Relaxed crystal structures

Pd18Ge9F (P-6), no spin, relaxed in r2SCAN:
{"group": "P-6", "cell": {"a": 6.687, "c": 10.839}, "sites": [["F", "1c", "1/3", "2/3", 0], ["Pd", "3j", 0.9272, 0.3455, 0], ["Pd", "6l", -0.0204, 0.3833, 0.336], ["Pd", "6l", 0.0154, 0.745, 0.1733], ["Pd", "3k", 0.0097, 0.7397, 0.5], ["Ge", "1a", 0, 0, 0], ["Ge", "2g", 0, 0, 0.3364], ["Ge", "2h", "1/3", "2/3", 0.2065], ["Ge", "1d", "1/3", "2/3", 0.5], ["Ge", "2i", "2/3", "1/3", 0.1747], ["Ge", "1f", "2/3", "1/3", 0.5]]}

Pd18Ge9F (P3), no spin, relaxed in r2SCAN:
{"group": "P3", "cell": {"a": 6.674, "c": 10.908}, "sites": [["F", "1b", "1/3", "2/3", 0.0377], ["Pd", "3d", 0.9289, 0.3465, -0.0054], ["Pd", "3d", 0.9782, 0.3836, 0.3361], ["Pd", "3d", 0.9781, 0.3819, 0.6633], ["Pd", "3d", 0.0092, 0.7447, 0.174], ["Pd", "3d", 0.0188, 0.7452, 0.8269], ["Pd", "3d", 0.01, 0.7406, 0.5003], ["Ge", "1a", 0, 0, -0.0006], ["Ge", "1a", 0, 0, 0.337], ["Ge", "1a", 0, 0, 0.6646], ["Ge", "1b", "1/3", "2/3", 0.216], ["Ge", "1b", "1/3", "2/3", 0.7937], ["Ge", "1b", "1/3", "2/3", 0.5081], ["Ge", "1c", "2/3", "1/3", 0.1705], ["Ge", "1c", "2/3", "1/3", 0.8235], ["Ge", "1c", "2/3", "1/3", 0.4992]]}

Pd2Ge (P-62m), relaxed in revTPSS:
{"group": "P-62m", "cell": {"a": 6.797, "c": 3.29}, "sites": [["Pd", "3f", 0.3875, 0, 0], ["Pd", "3g", 0.7258, 0, 0.5], ["Ge", "1a", 0, 0, 0], ["Ge", "2d", "1/3", "2/3", 0.5]]}
